Relaxed structures from a DFT study of B at the coincidence interface of Rh(111) with β-Si3N4(0001)

They can include metastable forms and reference structures, such as a clean host or a free molecule. Learned potentials proposed many of the starting structures, and made any amorphous part.

A slab (BN96Rh125Si72), relaxed in r2SCAN with the first 67 atoms held:
294
Lattice="13.4368 0 0 -6.7184 11.6366 0 0 0 34" pbc="T T F"
N 11.208 1.063 15.329
N 2.041 1.396 15.323
N 6.912 1.42 15.329
N 4.489 4.951 15.323
N 0.187 5.293 15.323
N 8.804 5.268 15.328
N -2.246 8.872 15.328
N 6.876 9.137 15.328
N 2.033 9.157 15.329
Si 5.164 1.599 15.392
Si -1.199 2.487 15.392
Si 9.484 3.669 15.429
Si -1.53 5.523 15.445
Si 5.546 6.323 15.445
Si 2.751 7.554 15.392
Si 5.152 9.348 15.429
Si -1.201 10.26 15.429
Si -4.018 11.432 15.445
N -2.229 3.907 15.501
N 4.496 7.736 15.501
N -2.269 11.634 15.501
N 2.239 3.88 16.629
N 8.957 0.001 16.717
Si 1.521 2.249 16.732
N -0.155 2.424 16.71
N 4.697 2.535 16.71
Si 4.01 4.074 16.732
Si 1.185 5.317 16.732
N 2.175 6.682 16.71
N -4.48 7.759 16.713
Si 10.708 0.245 16.761
Si 7.87 1.396 16.761
N 9.006 2.753 16.848
Si 8.342 6.039 16.802
N 6.59 6.101 16.846
N -1.86 6.539 16.846
Si -2.683 8.087 16.802
Si 7.775 9.151 16.802
Si 1.574 9.999 16.761
N 4.597 10.22 16.848
N -0.169 10.304 16.848
N -4.733 10.638 16.846
Rh 6.217 4.757 18.527
Rh -0.51 6.887 18.527
Rh -5.709 11.633 18.527
Rh 10.272 2.327 18.563
Rh 8.904 4.658 18.646
Rh -1.767 9.263 18.646
Rh 3.595 9.336 18.563
Rh 6.298 9.356 18.646
Rh -0.433 11.614 18.563
Rh -0.466 2.344 18.696
Rh 4.921 2.306 18.696
Rh 2.261 6.99 18.696
Rh 3.647 0.03 18.823
Rh 8.957 0.001 18.842
Rh 11.728 0.05 18.779
Rh 7.529 2.376 18.779
Rh -1.799 4.586 18.823
Rh -3.114 6.835 18.813
Rh 4.869 7.025 18.823
Rh 7.474 7.038 18.813
Rh 0.896 9.214 18.779
Rh -4.362 9.404 18.813
Rh 2.267 2.317 18.878
Rh 0.871 4.637 18.878
Rh 3.578 4.686 18.878
N 4.478 -0.001 6.501
N 11.195 3.881 6.501
N 4.48 7.76 6.501
N 11.188 1.039 6.7
N 2.023 1.425 6.702
N 6.942 1.414 6.701
N 4.473 4.921 6.703
N 0.22 5.294 6.703
N 8.74 5.308 6.707
N -2.249 8.796 6.707
N 2.022 9.186 6.701
N 6.943 9.172 6.707
Si 5.36 1.445 6.943
Si 12.006 2.394 6.943
Si 9.503 3.922 6.95
Si 2.786 7.801 6.943
Si 5.361 9.204 6.95
Si -1.43 10.15 6.95
Si 2.787 0.04 6.951
Si -1.361 5.325 6.951
Si 5.29 6.274 6.951
N 8.957 0.001 8.095
Si 10.698 0.184 8.064
Si 7.929 1.417 8.064
Si 1.528 2.28 8.064
N 2.239 3.88 8.096
Si 3.98 4.064 8.064
Si 1.208 5.296 8.064
Si 8.245 6.16 8.07
N -4.48 7.759 8.104
Si -2.739 7.942 8.071
Si 7.928 9.175 8.071
Si 1.527 10.039 8.064
N 4.666 2.42 8.159
N -0.239 2.508 8.158
N 9.008 2.833 8.166
N -2.054 6.299 8.169
N 6.48 6.388 8.169
N 2.29 6.712 8.158
N 4.666 10.178 8.166
N -0.239 10.266 8.166
N -4.428 10.589 8.169
N 4.478 0.001 9.572
N 11.226 0.994 9.583
N 1.965 1.417 9.584
N 6.963 1.47 9.583
Si 5.214 1.614 9.627
Si -1.211 2.436 9.627
Si 9.432 3.71 9.636
N -2.241 3.88 9.572
N 4.508 4.874 9.584
N 0.243 5.348 9.584
N 8.683 5.297 9.59
Si -1.506 5.494 9.639
Si 5.509 6.316 9.639
Si 2.713 7.59 9.627
N 4.479 7.759 9.572
N -2.21 8.752 9.59
N 1.964 9.177 9.583
N 6.962 9.227 9.59
Si 5.214 9.372 9.636
Si -1.211 10.194 9.636
Si -4.005 11.467 9.639
N 8.957 0.001 11.034
Si 10.702 0.185 11.024
Si 7.925 1.42 11.024
Si 1.527 2.274 11.025
N 2.239 3.88 11.037
Si 3.985 4.066 11.025
Si 1.204 5.299 11.025
Si 8.246 6.154 11.032
N 2.237 6.728 11.05
N -4.48 7.759 11.045
Si -2.735 7.946 11.032
Si 7.923 9.177 11.032
Si 1.526 10.034 11.024
N -0.227 2.454 11.05
N 4.706 2.457 11.05
N 8.956 2.849 11.063
N -2.013 6.338 11.067
N 6.493 6.333 11.067
N -0.228 10.213 11.063
N 4.706 10.214 11.063
N -4.483 10.606 11.067
N 4.475 -0.001 12.518
N 11.214 1.024 12.472
N 1.994 1.408 12.472
N 6.943 1.444 12.472
Si 5.189 1.607 12.495
Si -1.205 2.461 12.495
Si 9.451 3.693 12.512
N -2.24 3.884 12.518
N 4.502 4.904 12.472
N 0.22 5.328 12.472
N 8.719 5.291 12.479
Si -1.53 5.494 12.52
Si 5.521 6.337 12.52
Si 2.732 7.572 12.495
N 4.481 7.757 12.518
N -2.223 8.787 12.479
N 1.996 9.172 12.472
N 6.939 9.199 12.479
Si 5.189 9.364 12.512
Si -1.205 10.22 12.512
Si -3.993 11.445 12.52
N 8.957 0.001 13.94
Si 10.706 0.185 13.911
Si 7.924 1.424 13.911
Si 1.523 2.269 13.908
N -0.227 2.453 13.924
N 4.707 2.458 13.924
N 2.239 3.88 13.927
Si 3.992 4.066 13.908
Si 1.202 5.305 13.908
Si 8.258 6.146 13.924
N 2.236 6.729 13.924
N -4.48 7.759 13.948
Si -2.733 7.96 13.924
Si 7.91 9.171 13.924
Si 1.524 10.032 13.911
N 8.962 2.843 13.956
N 6.509 6.32 13.964
N -2.009 6.358 13.964
N -0.225 10.221 13.956
N 4.697 10.213 13.956
N -4.502 10.599 13.964
Rh 6.285 1.526 20.849
Rh 11.617 1.545 20.85
Rh 2.249 8.555 20.848
Rh 0.889 1.523 20.921
Rh 4.948 3.884 20.922
Rh 0.873 6.217 20.918
Rh 8.921 6.184 20.915
Rh -3.105 8.508 20.912
Rh 4.916 8.555 20.946
Rh 7.617 8.567 20.913
Rh 3.63 1.54 20.981
Rh 8.952 1.556 20.96
Rh -0.48 3.837 20.98
Rh 2.235 3.873 21.033
Rh 7.598 3.89 20.965
Rh 10.286 3.853 20.953
Rh -1.787 6.183 20.964
Rh 3.562 6.247 20.976
Rh 6.251 6.202 20.961
Rh -0.455 8.506 20.965
Rh 0.889 10.849 20.959
Rh -4.468 10.871 20.965
Rh -1.768 10.854 20.956
Rh 3.592 10.858 20.959
Rh 6.291 10.863 20.967
Rh -0.44 0.773 23.134
Rh 2.242 0.773 23.149
Rh 4.942 0.771 23.141
Rh 7.614 0.776 23.129
Rh 10.301 0.767 23.13
Rh 6.266 3.102 23.135
Rh 8.946 3.104 23.144
Rh 11.635 3.082 23.143
Rh 4.915 5.416 23.138
Rh 10.288 5.415 23.131
Rh 8.959 7.75 23.093
Rh 0.883 7.753 23.128
Rh 3.567 7.768 23.12
Rh 6.274 7.776 23.12
Rh -3.123 10.073 23.132
Rh -0.453 10.068 23.15
Rh 2.221 10.078 23.121
Rh 4.949 10.087 23.136
Rh 0.884 3.097 23.167
Rh 3.583 3.086 23.172
Rh -0.451 5.418 23.151
Rh 2.248 5.424 23.16
Rh 7.594 5.433 23.154
Rh -1.794 7.731 23.154
Rh -5.805 10.09 23.16
Rh 0.892 0 25.326
Rh 11.645 0.001 25.334
Rh -0.462 2.319 25.311
Rh 2.239 2.316 25.34
Rh 4.933 2.311 25.313
Rh 7.611 2.317 25.323
Rh 10.292 2.318 25.304
Rh -1.801 4.642 25.324
Rh 0.892 4.642 25.349
Rh 6.266 4.638 25.335
Rh 8.952 4.646 25.318
Rh 4.981 6.948 25.279
Rh -3.146 6.968 25.296
Rh -0.45 6.978 25.335
Rh 2.181 6.953 25.282
Rh 7.616 6.987 25.306
Rh -4.47 9.298 25.301
Rh -1.796 9.3 25.321
Rh 0.89 9.306 25.347
Rh 6.276 9.307 25.342
Rh 3.585 9.377 25.268
Rh -3.13 11.626 25.32
Rh -0.448 11.63 25.306
Rh 2.233 11.632 25.324
Rh 3.578 4.642 25.358
B 3.593 7.77 26.581
Rh 0.895 1.546 27.484
Rh 3.585 1.532 27.48
Rh 6.266 1.541 27.48
Rh 8.952 1.552 27.475
Rh 11.639 1.558 27.475
Rh -0.466 3.865 27.486
Rh 2.218 3.852 27.496
Rh 4.944 3.853 27.48
Rh 7.618 3.869 27.482
Rh 10.296 3.873 27.478
Rh -1.805 6.2 27.466
Rh 0.864 6.186 27.503
Rh 6.298 6.185 27.488
Rh 8.966 6.201 27.464
Rh -3.141 8.529 27.471
Rh -0.484 8.522 27.485
Rh 7.646 8.521 27.467
Rh -4.476 10.861 27.463
Rh -1.802 10.859 27.477
Rh 0.888 10.882 27.476
Rh 3.578 10.885 27.494
Rh 6.279 10.884 27.482
Rh 3.581 6.082 27.679
Rh 2.123 8.59 27.681
Rh 5.045 8.592 27.693
